Relaxed structures from a DFT study of the fcc Cu(111) / Y-terminated C15 Al2Y(111) junction

They can include metastable forms and reference structures, such as a clean host or a free molecule. Learned potentials proposed many of the starting structures, and made any amorphous part.

The stack (Al36Cu88Y24, net moment 5.9 μB), relaxed in r2SCAN under constraints:
148
Lattice="11.0647 0 0 -5.5323 9.5823 0 0 0 34" pbc="T T F"
Cu 9.609 0.168 6.5
Cu 5.241 0.672 6.5
Cu 0.874 1.177 6.5
Cu 7.571 1.681 6.5
Cu 3.203 2.185 6.5
Cu -1.165 2.69 6.5
Cu 5.532 3.194 6.5
Cu 1.165 3.698 6.5
Cu 7.862 4.203 6.5
Cu 3.494 4.707 6.5
Cu -0.874 5.211 6.5
Cu 5.824 5.716 6.5
Cu 1.456 6.22 6.5
Cu -2.912 6.724 6.5
Cu 3.785 7.229 6.5
Cu -0.582 7.733 6.5
Cu 6.115 8.237 6.5
Cu 1.747 8.742 6.5
Cu -2.621 9.246 6.5
Cu 8.153 0.336 8.559
Cu 3.785 0.841 8.559
Cu -0.582 1.345 8.559
Cu 6.115 1.849 8.559
Cu 1.747 2.354 8.559
Cu 8.444 2.858 8.559
Cu 4.076 3.362 8.559
Cu -0.291 3.867 8.559
Cu 6.406 4.371 8.559
Cu 2.038 4.875 8.559
Cu -2.329 5.38 8.559
Cu 4.368 5.884 8.559
Cu 0 6.388 8.559
Cu 6.697 6.893 8.559
Cu 2.329 7.397 8.559
Cu -2.038 7.901 8.559
Cu 4.659 8.406 8.559
Cu 0.291 8.91 8.559
Cu -4.076 9.414 8.559
Cu 11.033 0.004 10.605
Cu 6.701 0.493 10.641
Cu 2.31 0.973 10.573
Cu 9.032 1.512 10.641
Cu 4.669 2.001 10.612
Cu 0.303 2.526 10.609
Cu 6.983 3.023 10.641
Cu 2.617 3.53 10.609
Cu -1.758 4.027 10.611
Cu 4.938 4.539 10.609
Cu 0.595 5.041 10.608
Cu 7.291 5.51 10.606
Cu 2.911 6.039 10.61
Cu -1.471 6.583 10.571
Cu 5.28 7.054 10.572
Cu 0.878 7.546 10.609
Cu -3.491 8.064 10.591
Cu 3.211 8.579 10.614
Cu -1.14 9.098 10.606
Cu -0.89 5.31 12.547
Cu 0.85 1.147 12.643
Cu 3.128 2.102 12.551
Cu 5.865 5.701 12.641
Cu -2.975 6.675 12.634
Cu 3.895 7.187 12.556
Cu -0.594 7.76 12.639
Cu 6.122 8.312 12.628
Cu -2.55 9.199 12.637
Cu 7.573 1.676 12.678
Cu -1.095 2.738 12.657
Cu 5.453 3.221 12.655
Cu 1.164 3.74 12.734
Cu 3.455 4.671 12.733
Cu 1.505 6.194 12.737
Cu 1.763 8.65 12.656
Cu 9.569 0.165 12.843
Cu 5.273 0.699 12.844
Cu 7.881 4.157 12.843
Cu 1.86 0.022 14.678
Cu 7.549 0.185 14.719
Cu 0.514 2.393 14.694
Cu 6.266 2.442 14.72
Cu 8.864 2.432 14.719
Cu 3.721 2.66 14.714
Cu -0.75 4.527 14.715
Cu 4.935 4.82 14.694
Cu 6.314 7.165 14.678
Cu 0.629 7.431 14.693
Cu -2.101 7.464 14.679
Cu 3.11 7.47 14.712
Y 2.027 4.884 15.637
Y 7.611 4.884 15.845
Y 10.299 0.048 15.853
Y 4.766 0.138 15.851
Al 2.071 1.721 16.502
Al -0.735 6.426 16.502
Al 4.742 6.502 16.504
Al 7.561 1.688 16.677
Y -3.508 8.076 17.218
Y -0.724 3.26 17.262
Y 4.806 3.316 17.261
Y 1.993 8.074 17.261
Al 0.655 0.891 18.875
Al 3.402 0.898 18.861
Al 6.171 0.896 18.91
Al 8.938 0.886 18.909
Al 2.031 3.281 18.872
Al 7.564 3.287 18.91
Al -2.115 5.685 18.863
Al 0.635 5.682 18.87
Al 3.41 5.69 18.872
Al 6.169 5.695 18.872
Al -0.748 8.067 18.874
Al 4.789 8.068 18.863
Y -0.736 3.29 20.588
Y 4.786 3.29 20.588
Y -3.508 8.078 20.573
Y 2.025 8.072 20.587
Al 4.784 0.088 21.149
Al 10.329 0.09 21.15
Al 2.024 4.884 21.144
Al 7.555 4.891 21.149
Y 2.022 1.685 21.729
Y 7.554 1.69 21.737
Y -0.748 6.484 21.729
Y 4.792 6.484 21.729
Al -0.744 1.691 23.441
Al 4.788 1.691 23.441
Al -2.128 4.087 23.441
Al 0.639 4.087 23.441
Al 3.405 4.087 23.441
Al 6.171 4.087 23.441
Al -3.511 6.483 23.441
Al 2.022 6.483 23.441
Al -4.894 8.878 23.441
Al -2.128 8.878 23.441
Al 0.639 8.878 23.441
Al 3.405 8.878 23.441
Y 2.022 1.691 25.144
Y 7.554 1.691 25.144
Y -0.744 6.483 25.144
Y 4.788 6.483 25.144
Al -0.744 3.288 25.713
Al 4.788 3.288 25.713
Al -3.511 8.08 25.713
Al 2.022 8.08 25.713
Y 4.788 0.094 26.282
Y 10.32 0.094 26.282
Y 2.022 4.886 26.282
Y 7.554 4.886 26.282

The stack (Al36Cu88Y24, net moment 5.9 μB), relaxed in r2SCAN under constraints:
148
Lattice="11.0647 0 0 -5.5323 9.5823 0 0 0 34" pbc="T T F"
Cu 9.609 0.168 6.5
Cu 5.241 0.672 6.5
Cu 0.874 1.177 6.5
Cu 7.571 1.681 6.5
Cu 3.203 2.185 6.5
Cu -1.165 2.69 6.5
Cu 5.532 3.194 6.5
Cu 1.165 3.698 6.5
Cu 7.862 4.203 6.5
Cu 3.494 4.707 6.5
Cu -0.874 5.211 6.5
Cu 5.824 5.716 6.5
Cu 1.456 6.22 6.5
Cu -2.912 6.724 6.5
Cu 3.785 7.229 6.5
Cu -0.582 7.733 6.5
Cu 6.115 8.237 6.5
Cu 1.747 8.742 6.5
Cu -2.621 9.246 6.5
Cu 8.153 0.336 8.559
Cu 3.785 0.841 8.559
Cu -0.582 1.345 8.559
Cu 6.115 1.849 8.559
Cu 1.747 2.354 8.559
Cu 8.444 2.858 8.559
Cu 4.076 3.362 8.559
Cu -0.291 3.867 8.559
Cu 6.406 4.371 8.559
Cu 2.038 4.875 8.559
Cu -2.329 5.38 8.559
Cu 4.368 5.884 8.559
Cu 0 6.388 8.559
Cu 6.697 6.893 8.559
Cu 2.329 7.397 8.559
Cu -2.038 7.901 8.559
Cu 4.659 8.406 8.559
Cu 0.291 8.91 8.559
Cu -4.076 9.414 8.559
Cu 6.717 0.501 10.634
Cu 2.319 1.037 10.609
Cu 9.018 1.524 10.633
Cu 4.654 1.994 10.615
Cu 0.279 2.502 10.612
Cu 6.982 2.999 10.63
Cu 2.65 3.523 10.585
Cu -1.762 4.045 10.612
Cu 4.975 4.529 10.606
Cu 0.567 5.013 10.587
Cu 7.267 5.555 10.605
Cu 2.903 6.078 10.584
Cu -1.419 6.546 10.611
Cu 5.219 7.034 10.615
Cu 0.87 7.58 10.613
Cu -3.492 8.061 10.556
Cu 3.224 8.577 10.617
Cu -1.164 9.056 10.604
Cu -5.51 9.581 10.611
Cu 9.674 0.207 12.639
Cu 5.25 0.606 12.638
Cu 1.257 3.652 12.58
Cu 7.794 4.217 12.631
Cu 3.494 4.797 12.563
Cu 1.388 6.153 12.575
Cu -2.829 6.747 12.577
Cu 6.125 8.145 12.587
Cu -2.686 9.28 12.559
Cu -1.163 2.763 12.659
Cu 5.477 3.153 12.664
Cu 1.804 8.702 12.669
Cu 0.882 1.181 12.788
Cu 3.211 2.176 12.772
Cu -0.879 5.207 12.765
Cu 5.815 5.716 12.775
Cu 3.785 7.238 12.78
Cu -0.574 7.724 12.792
Cu 7.578 1.67 12.869
Cu -0.795 1.618 14.701
Cu 4.881 1.768 14.71
Cu 3.639 3.898 14.699
Cu -2.124 3.972 14.707
Cu 0.339 4 14.695
Cu 6.267 4.121 14.694
Cu -3.7 6.624 14.723
Cu 2.045 6.846 14.697
Cu -2.101 8.767 14.733
Cu -4.813 9.017 14.733
Cu 0.579 8.999 14.702
Cu 3.279 8.976 14.713
Y 2.032 1.748 15.744
Y -0.755 6.476 15.724
Y 4.727 6.516 15.732
Y 7.538 1.727 15.966
Al 2.006 4.921 16.399
Al 4.749 0.137 16.614
Al 10.298 0.098 16.617
Al 7.562 4.947 16.59
Y -3.53 8.118 17.238
Y -0.752 3.314 17.256
Y 4.778 3.334 17.256
Y 1.991 8.112 17.261
Al 0.617 0.923 18.901
Al 3.386 0.928 18.892
Al 6.143 0.926 18.906
Al 8.924 0.923 18.904
Al 2.004 3.335 18.854
Al 7.538 3.336 18.899
Al -2.147 5.72 18.888
Al 0.627 5.712 18.851
Al 3.375 5.713 18.854
Al 6.157 5.72 18.892
Al -0.768 8.119 18.901
Al 4.767 8.115 18.896
Y -0.761 3.33 20.589
Y 4.761 3.328 20.589
Y -3.532 8.116 20.59
Y 2.001 8.109 20.591
Al 1.999 1.735 21.152
Al 7.533 1.731 21.164
Al -0.76 6.518 21.151
Al 4.763 6.515 21.152
Y 4.771 0.134 21.741
Y 10.297 0.134 21.742
Y 2.002 4.923 21.731
Y 7.534 4.92 21.739
Al 2 0.133 23.448
Al 7.532 0.133 23.448
Al 0.617 2.528 23.448
Al 3.383 2.528 23.448
Al 6.149 2.528 23.448
Al 8.915 2.528 23.448
Al -0.767 4.924 23.448
Al 4.766 4.924 23.448
Al -2.15 7.32 23.448
Al 0.617 7.32 23.448
Al 3.383 7.32 23.448
Al 6.149 7.32 23.448
Y 4.766 0.133 25.151
Y 10.298 0.133 25.151
Y 2 4.924 25.151
Y 7.532 4.924 25.151
Al -0.767 3.327 25.72
Al 4.766 3.327 25.72
Al -3.533 8.118 25.72
Al 2 8.118 25.72
Y 2 1.73 26.289
Y 7.532 1.73 26.289
Y -0.767 6.521 26.289
Y 4.766 6.521 26.289

One of the parted halves (Cu95), relaxed in r2SCAN with the first 38 atoms held:
95
Lattice="11.0647 0 0 -5.5323 9.5823 0 0 0 34" pbc="T T F"
Cu 9.609 0.168 6.5
Cu 5.241 0.672 6.5
Cu 0.874 1.177 6.5
Cu 7.571 1.681 6.5
Cu 3.203 2.185 6.5
Cu -1.165 2.69 6.5
Cu 5.532 3.194 6.5
Cu 1.165 3.698 6.5
Cu 7.862 4.203 6.5
Cu 3.494 4.707 6.5
Cu -0.874 5.211 6.5
Cu 5.824 5.716 6.5
Cu 1.456 6.22 6.5
Cu -2.912 6.724 6.5
Cu 3.785 7.229 6.5
Cu -0.582 7.733 6.5
Cu 6.115 8.237 6.5
Cu 1.747 8.742 6.5
Cu -2.621 9.246 6.5
Cu 8.153 0.336 8.559
Cu 3.785 0.841 8.559
Cu -0.582 1.345 8.559
Cu 6.115 1.849 8.559
Cu 1.747 2.354 8.559
Cu 8.444 2.858 8.559
Cu 4.076 3.362 8.559
Cu -0.291 3.867 8.559
Cu 6.406 4.371 8.559
Cu 2.038 4.875 8.559
Cu -2.329 5.38 8.559
Cu 4.368 5.884 8.559
Cu 0 6.388 8.559
Cu 6.697 6.893 8.559
Cu 2.329 7.397 8.559
Cu -2.038 7.901 8.559
Cu 4.659 8.406 8.559
Cu 0.291 8.91 8.559
Cu -4.076 9.414 8.559
Cu 0.001 0.003 10.613
Cu 6.698 0.506 10.613
Cu 2.331 1.012 10.614
Cu 9.027 1.515 10.613
Cu 4.66 2.019 10.614
Cu 0.292 2.524 10.613
Cu 6.988 3.028 10.613
Cu 2.622 3.533 10.613
Cu -1.747 4.037 10.614
Cu 4.95 4.541 10.613
Cu 0.583 5.046 10.613
Cu 7.279 5.55 10.613
Cu 2.913 6.055 10.613
Cu -1.456 6.559 10.613
Cu 5.242 7.063 10.613
Cu 0.875 7.568 10.614
Cu -3.493 8.073 10.614
Cu 3.203 8.576 10.613
Cu -1.163 9.08 10.614
Cu 9.611 0.173 12.668
Cu 5.244 0.676 12.669
Cu 0.876 1.182 12.668
Cu 7.573 1.685 12.668
Cu 3.206 2.19 12.668
Cu -1.164 2.694 12.668
Cu 5.534 3.199 12.668
Cu 1.168 3.703 12.668
Cu 7.863 4.207 12.668
Cu 3.498 4.713 12.668
Cu -0.872 5.216 12.667
Cu 5.826 5.721 12.668
Cu 1.459 6.225 12.667
Cu -2.91 6.729 12.668
Cu 3.788 7.234 12.669
Cu -0.58 7.737 12.669
Cu 6.118 8.244 12.668
Cu 1.75 8.746 12.668
Cu -2.617 9.25 12.668
Cu 8.155 0.346 14.705
Cu 3.787 0.85 14.707
Cu -0.581 1.354 14.706
Cu 6.116 1.858 14.705
Cu 1.749 2.363 14.705
Cu 8.445 2.867 14.706
Cu 4.077 3.371 14.704
Cu -0.29 3.876 14.705
Cu 6.408 4.381 14.705
Cu 2.04 4.885 14.706
Cu -2.328 5.388 14.705
Cu 4.37 5.894 14.707
Cu 0.002 6.398 14.703
Cu 6.699 6.902 14.705
Cu 2.332 7.406 14.706
Cu -2.036 7.91 14.706
Cu 4.661 8.415 14.706
Cu 0.294 8.918 14.708
Cu -4.074 9.424 14.706

One of the parted halves (Al36Y24), relaxed in r2SCAN with the first 24 atoms held:
60
Lattice="11.0647 0 0 -5.5323 9.5823 0 0 0 34" pbc="T T F"
Al -0.744 1.691 23.441
Al 4.788 1.691 23.441
Al -2.128 4.087 23.441
Al 0.639 4.087 23.441
Al 3.405 4.087 23.441
Al 6.171 4.087 23.441
Al -3.511 6.483 23.441
Al 2.022 6.483 23.441
Al -4.894 8.878 23.441
Al -2.128 8.878 23.441
Al 0.639 8.878 23.441
Al 3.405 8.878 23.441
Y 2.022 1.691 25.144
Y 7.554 1.691 25.144
Y -0.744 6.483 25.144
Y 4.788 6.483 25.144
Al -0.744 3.288 25.713
Al 4.788 3.288 25.713
Al -3.511 8.08 25.713
Al 2.022 8.08 25.713
Y 4.788 0.094 26.282
Y 10.32 0.094 26.282
Y 2.022 4.886 26.282
Y 7.554 4.886 26.282
Y 4.792 0.095 16.109
Y 10.322 0.093 16.113
Y 2.026 4.885 16.113
Y 7.556 4.886 16.114
Al 2.021 1.691 16.463
Al 7.555 1.692 16.462
Al -0.744 6.483 16.462
Al 4.788 6.483 16.463
Y -0.745 3.289 17.253
Y 4.787 3.288 17.253
Y -3.51 8.08 17.252
Y 2.02 8.079 17.253
Al 0.645 0.896 18.858
Al 3.399 0.896 18.857
Al 6.177 0.896 18.856
Al 8.932 0.896 18.858
Al 2.023 3.281 18.858
Al 7.555 3.282 18.859
Al -2.12 5.688 18.859
Al 0.633 5.688 18.858
Al 3.411 5.687 18.858
Al 6.166 5.688 18.859
Al -0.744 8.073 18.856
Al 4.789 8.073 18.858
Y -0.744 3.289 20.608
Y 4.789 3.289 20.608
Y -3.509 8.08 20.607
Y 2.022 8.08 20.606
Al 4.788 0.094 21.153
Al 10.321 0.094 21.152
Al 2.022 4.886 21.153
Al 7.555 4.886 21.153
Y 2.022 1.691 21.718
Y 7.553 1.69 21.717
Y -0.744 6.483 21.717
Y 4.787 6.482 21.717

One of the parted halves (Al36Y24, net moment 0.2 μB), relaxed in r2SCAN with the first 24 atoms held:
60
Lattice="11.0647 0 0 -5.5323 9.5823 0 0 0 34" pbc="T T F"
Al -0.744 1.691 23.441
Al 4.788 1.691 23.441
Al -2.128 4.087 23.441
Al 0.639 4.087 23.441
Al 3.405 4.087 23.441
Al 6.171 4.087 23.441
Al -3.511 6.483 23.441
Al 2.022 6.483 23.441
Al -4.894 8.878 23.441
Al -2.128 8.878 23.441
Al 0.639 8.878 23.441
Al 3.405 8.878 23.441
Y 2.022 1.691 25.144
Y 7.554 1.691 25.144
Y -0.744 6.483 25.144
Y 4.788 6.483 25.144
Al -0.744 3.288 25.713
Al 4.788 3.288 25.713
Al -3.511 8.08 25.713
Al 2.022 8.08 25.713
Y 4.788 0.094 26.282
Y 10.32 0.094 26.282
Y 2.022 4.886 26.282
Y 7.554 4.886 26.282
Y 4.79 0.094 16.09
Y 10.322 0.093 16.091
Y 2.024 4.885 16.092
Y 7.556 4.885 16.092
Al 2.022 1.691 16.481
Al 7.555 1.692 16.481
Al -0.744 6.482 16.481
Al 4.788 6.482 16.482
Y -0.745 3.289 17.244
Y 4.787 3.288 17.243
Y -3.511 8.08 17.243
Y 2.021 8.079 17.243
Al 0.645 0.896 18.852
Al 3.401 0.896 18.85
Al 6.177 0.896 18.851
Al 8.933 0.896 18.851
Al 2.023 3.282 18.852
Al 7.555 3.282 18.852
Al -2.121 5.687 18.852
Al 0.634 5.687 18.852
Al 3.411 5.687 18.852
Al 6.167 5.687 18.852
Al -0.743 8.074 18.851
Al 4.789 8.074 18.852
Y -0.743 3.288 20.596
Y 4.79 3.289 20.595
Y -3.509 8.079 20.595
Y 2.024 8.079 20.595
Al 4.788 0.094 21.149
Al 10.32 0.094 21.149
Al 2.022 4.885 21.149
Al 7.554 4.885 21.149
Y 2.021 1.691 21.721
Y 7.553 1.691 21.721
Y -0.745 6.483 21.721
Y 4.787 6.483 21.721
